Relaxed structures: P42/nmc HfO2(100) on I23 Bi12GeO20(110)

4 cells of HfO2(100) on 1 of Bi12GeO20(110), with [02-1] along [1-1-1]; the film is strained by +0.3% and −1.9% in the plane and +0.3% along its normal. The learned potential PET-MAD placed the film on the substrate, for up to three pairs of terminations. DFT then relaxed up to 6 Å on each side of the interface, with the rest of the substrate held and the rest of the film rigid, and the same atoms of each slab alone.

The interface (36 Bi, 3 Ge, 44 Hf and 148 O atoms), relaxed in r2SCAN+rVV10:
231
Lattice="8.7578 0 0 -2.9193 8.257 0 0 0 53.76" pbc="T T F"
Bi 3.986 3.894 6.537
O 4.579 6.088 6.84
O 2.211 4.739 7.141
O -1.004 3.807 7.233
O 2.108 8.01 7.374
Bi 2.961 0.207 7.732
Bi 6.62 5.677 7.676
O 3.488 2.208 7.887
O 5.245 4.147 8.321
Bi 2.96 6.446 8.363
O 0.713 0.889 8.495
Bi 0.623 3.514 8.479
Bi 6.081 2.1 8.839
O 0.503 5.673 9.006
O 3.364 0.032 9.834
O 6.378 6.574 9.762
Ge 0.044 0.052 9.863
O 7.042 0.07 9.898
O 7.624 3.202 9.931
O 5.091 2.379 10.708
Bi 0.081 6.318 10.928
Bi 2.974 1.863 11.014
Bi 4.885 4.929 11.249
O 0.633 0.744 11.373
O 2.174 6.314 11.535
O 0.747 4.045 11.761
Bi -0.931 2.827 12.058
Bi 3.039 8.068 12.274
O 6.607 4.652 12.416
O 3.513 0.578 12.589
O 3.687 3.736 12.642
O 4.696 6.641 12.681
Bi -2.164 7.536 13.418
Bi 1.988 4.601 13.495
O 1.776 2.512 14.232
O 8.131 0.593 14.271
O 2.293 7.633 14.323
O -0.735 3.651 14.497
Bi 3.675 1.426 14.639
Bi 5.895 4.193 14.854
O 6.432 6.185 15.177
O 2.293 0.031 15.351
O 3.51 4.964 15.585
Bi 0.119 2.151 15.672
Bi 3.675 7.552 15.887
Bi 0.119 6.295 15.999
O 6.432 1.494 16.178
O 3.51 2.458 17.032
O 1.147 4.128 17.032
Ge 2.919 4.128 17.032
O 6.348 4.128 17.032
O 1.776 7.361 17.032
O -0.735 6.563 17.886
Bi 5.895 2.211 18.065
Bi 5.895 5.982 18.176
Bi 1.988 0.829 18.391
O 3.51 4.964 18.479
O -0.735 2.172 18.713
O 3.687 8.126 18.886
Bi 1.988 6.955 19.209
Bi 0.119 3.94 19.424
O 3.687 0.524 19.567
O 6.432 4.706 19.74
O 1.776 2.512 19.831
O -2.151 7.864 19.793
Bi 7.827 0.472 20.646
Bi 3.675 3.408 20.569
O 2.293 4.722 21.421
O 4.696 6.641 21.383
O -0.627 3.505 21.474
O 2.184 7.78 21.648
Bi 6.594 5.554 21.79
Bi 2.976 0.064 22.005
O 3.628 2.035 22.308
O 5.216 4.211 22.627
O 0.55 0.987 22.662
Bi 3.049 6.252 22.834
Bi 5.95 2.231 23.146
Bi 0.722 3.442 23.057
O 0.484 5.65 23.261
O -2.211 6.735 24.02
Ge 0.055 0.111 24.107
O 4.12 8.222 24.084
O 3.134 0.072 24.193
O -1.056 3.297 24.384
O 5.154 1.996 25.047
Bi -0.088 6.476 25.085
O 2.092 6.607 25.349
O 0.481 0.885 25.598
Bi 3.002 1.872 25.69
Bi 5.323 5.169 25.913
O 3.666 3.928 26.246
Bi 3.057 8.237 26.155
Bi 7.84 2.546 26.568
O 3.945 0.611 27.152
O 1.039 2.956 27.203
O 6.942 4.59 27.2
O 4.27 6.519 27.219
Bi 2.127 4.936 27.492
O 2.953 3.549 28.932
O 2.065 6.76 29.035
O 6.328 0.562 29.075
O 7.762 2.749 29.058
Hf 4.163 0.38 29.208
O -2.346 6.938 29.198
O 2.147 0.93 29.35
O 0.446 4.798 29.28
O 5.002 4.859 29.309
Hf 4.287 6.791 29.336
Hf 1.113 2.676 29.406
Hf 7.028 4.777 29.355
Hf 6.954 1.634 30.719
O 4.634 1.693 30.704
Hf 4.087 3.803 30.863
Hf 1.211 5.764 30.938
O 0.486 7.689 30.921
Hf -1.677 7.91 30.894
O 0.275 1.605 31.008
O 6.304 3.595 31.014
O -1.076 5.754 31.048
O 3.299 5.755 30.98
O 4.802 7.802 31.011
O 1.889 3.592 31.097
O 2.123 0.904 32.7
O 6.401 1.023 32.667
O 5.011 5.045 32.723
Hf 4.188 0.771 32.766
Hf 1.207 2.76 32.843
O 3.673 2.939 32.764
Hf -1.686 4.833 32.808
O 0.664 5.048 32.771
Hf 4.172 6.913 32.796
O -2.286 7.136 32.778
O 2.128 7.138 32.823
O -0.78 3.021 32.941
O 0.39 1.586 34.556
O 4.77 1.585 34.557
Hf 7.087 1.767 34.557
O 1.851 3.649 34.557
O 6.229 3.65 34.556
Hf 4.168 3.832 34.557
O -1.068 5.713 34.557
O 3.309 5.714 34.556
Hf 1.249 5.896 34.557
O 0.39 7.779 34.556
O 4.77 7.778 34.557
Hf -1.671 7.96 34.557
Hf 4.169 0.734 36.344
O 2.109 0.914 36.344
O 6.49 0.913 36.344
Hf 1.25 2.798 36.344
O -0.81 2.978 36.344
O 3.571 2.977 36.344
Hf -1.669 4.862 36.344
O 0.651 5.042 36.344
O 5.029 5.043 36.344
Hf 4.169 6.926 36.344
O -2.268 7.106 36.344
O 2.109 7.107 36.344
O 0.39 1.586 38.131
O 4.77 1.585 38.131
Hf 7.087 1.767 38.132
O 1.851 3.649 38.131
O 6.229 3.65 38.131
Hf 4.168 3.832 38.132
O -1.068 5.713 38.131
O 3.309 5.714 38.131
Hf 1.249 5.896 38.132
O 0.39 7.779 38.131
O 4.77 7.778 38.131
Hf -1.671 7.96 38.132
Hf 4.169 0.734 39.919
O 2.109 0.914 39.919
O 6.49 0.913 39.919
Hf 1.25 2.798 39.919
O -0.81 2.978 39.919
O 3.571 2.977 39.919
Hf -1.669 4.862 39.919
O 0.651 5.042 39.919
O 5.029 5.043 39.919
Hf 4.169 6.926 39.919
O -2.268 7.106 39.919
O 2.109 7.107 39.919
O 0.39 1.586 41.706
O 4.77 1.585 41.706
Hf 7.087 1.767 41.706
O 1.851 3.649 41.706
O 6.229 3.65 41.706
Hf 4.168 3.832 41.706
O -1.068 5.713 41.706
O 3.309 5.714 41.706
Hf 1.249 5.896 41.706
O 0.39 7.779 41.706
O 4.77 7.778 41.706
Hf -1.671 7.96 41.706
Hf 4.14 0.7 43.396
O 2.13 0.95 43.399
Hf 1.221 2.764 43.396
O -0.79 3.015 43.399
Hf -1.699 4.829 43.396
O 5.049 5.079 43.399
Hf 4.14 6.893 43.396
O 2.13 7.143 43.399
O 6.51 0.944 43.545
O 3.591 3.008 43.545
O 0.672 5.072 43.545
O -2.247 7.137 43.545
O 0.246 1.378 45.339
O 4.643 1.402 45.314
O 6.085 3.442 45.339
O 1.724 3.466 45.314
O -1.196 5.53 45.314
O 3.165 5.507 45.339
O 0.246 7.571 45.339
O 4.643 7.595 45.314
Hf 6.871 1.457 45.577
Hf 3.951 3.522 45.577
Hf 1.032 5.586 45.577
Hf -1.887 7.65 45.577
Hf 3.923 0.389 46.883
Hf 1.004 2.453 46.883
Hf 6.843 4.517 46.883
Hf 3.923 6.581 46.883
O 6.125 0.402 47.143
O 3.206 2.466 47.143
O 0.286 4.53 47.143
O 6.125 6.594 47.143
O 1.814 0.498 47.205
O 7.653 2.562 47.205
O 4.733 4.627 47.205
O 1.814 6.691 47.205

The strained slab of P42/nmc HfO2(100) alone (44 Hf and 88 O atoms), relaxed in r2SCAN+rVV10:
132
Lattice="8.7578 0 0 -2.9193 8.257 0 0 0 32" pbc="T T F"
O 1.812 0.497 6.944
O 7.651 2.562 6.944
O 4.732 4.626 6.944
O 1.812 6.69 6.944
O 6.124 0.402 6.996
O 3.205 2.466 6.996
O 0.286 4.53 6.996
O 6.124 6.595 6.996
Hf 3.925 0.389 7.259
Hf 1.006 2.454 7.259
Hf 6.845 4.518 7.259
Hf 3.925 6.582 7.259
Hf 6.872 1.461 8.563
Hf 3.953 3.525 8.563
Hf 1.034 5.589 8.563
Hf -1.885 7.654 8.563
O 0.251 1.386 8.806
O 4.648 1.41 8.817
O 1.729 3.475 8.817
O 6.09 3.451 8.806
O -1.191 5.539 8.817
O 3.17 5.515 8.806
O 0.251 7.579 8.806
O 4.648 7.603 8.817
O 6.503 0.936 10.59
O 3.584 3 10.59
O 0.665 5.065 10.59
O -2.255 7.129 10.59
Hf 4.139 0.696 10.73
O 2.126 0.943 10.729
Hf 1.22 2.76 10.73
O -0.794 3.007 10.729
Hf -1.699 4.824 10.73
O 5.045 5.072 10.729
Hf 4.139 6.889 10.73
O 2.126 7.136 10.729
O 0.389 1.584 12.425
O 4.769 1.583 12.425
Hf 7.086 1.765 12.425
O 1.85 3.647 12.425
O 6.228 3.648 12.425
Hf 4.167 3.829 12.425
O -1.069 5.711 12.425
O 3.308 5.712 12.425
Hf 1.248 5.894 12.425
O 0.389 7.776 12.425
O 4.769 7.775 12.425
Hf -1.672 7.958 12.425
Hf 4.168 0.731 14.213
O 2.108 0.912 14.213
O 6.489 0.911 14.213
Hf 1.249 2.795 14.213
O -0.811 2.976 14.213
O 3.57 2.975 14.213
Hf -1.67 4.86 14.213
O 0.65 5.039 14.213
O 5.028 5.04 14.213
Hf 4.168 6.924 14.213
O -2.269 7.103 14.213
O 2.108 7.104 14.213
O 0.389 1.584 16
O 4.769 1.583 16
Hf 7.086 1.765 16
O 1.85 3.647 16
O 6.228 3.648 16
Hf 4.167 3.829 16
O -1.069 5.711 16
O 3.308 5.712 16
Hf 1.248 5.894 16
O 0.389 7.776 16
O 4.769 7.775 16
Hf -1.672 7.958 16
Hf 4.168 0.731 17.788
O 2.108 0.912 17.787
O 6.489 0.911 17.788
Hf 1.249 2.795 17.788
O -0.811 2.976 17.787
O 3.57 2.975 17.788
Hf -1.67 4.86 17.788
O 0.65 5.039 17.788
O 5.028 5.04 17.787
Hf 4.168 6.924 17.788
O -2.269 7.103 17.788
O 2.108 7.104 17.787
O 0.389 1.584 19.575
O 4.769 1.583 19.575
Hf 7.086 1.765 19.575
O 1.85 3.647 19.575
O 6.228 3.648 19.575
Hf 4.167 3.829 19.575
O -1.069 5.711 19.575
O 3.308 5.712 19.575
Hf 1.248 5.894 19.575
O 0.389 7.776 19.575
O 4.769 7.775 19.575
Hf -1.672 7.958 19.575
Hf 4.139 0.698 21.265
O 2.129 0.948 21.268
Hf 1.22 2.762 21.265
O -0.791 3.012 21.268
Hf -1.7 4.826 21.265
O 5.048 5.077 21.268
Hf 4.139 6.89 21.265
O 2.129 7.141 21.268
O 6.509 0.942 21.414
O 3.59 3.006 21.414
O 0.671 5.07 21.414
O -2.248 7.134 21.414
O 0.245 1.376 23.208
O 4.642 1.4 23.183
O 6.084 3.44 23.208
O 1.723 3.464 23.183
O -1.197 5.528 23.183
O 3.164 5.504 23.208
O 0.245 7.569 23.208
O 4.642 7.592 23.183
Hf 6.87 1.455 23.446
Hf 3.95 3.519 23.446
Hf 1.031 5.583 23.446
Hf -1.888 7.648 23.446
Hf 3.922 0.386 24.752
Hf 1.003 2.45 24.752
Hf 6.841 4.515 24.752
Hf 3.922 6.579 24.752
O 6.124 0.399 25.012
O 3.205 2.463 25.012
O 0.285 4.528 25.012
O 6.124 6.592 25.012
O 1.813 0.496 25.074
O 7.652 2.56 25.074
O 4.732 4.624 25.074
O 1.813 6.689 25.074
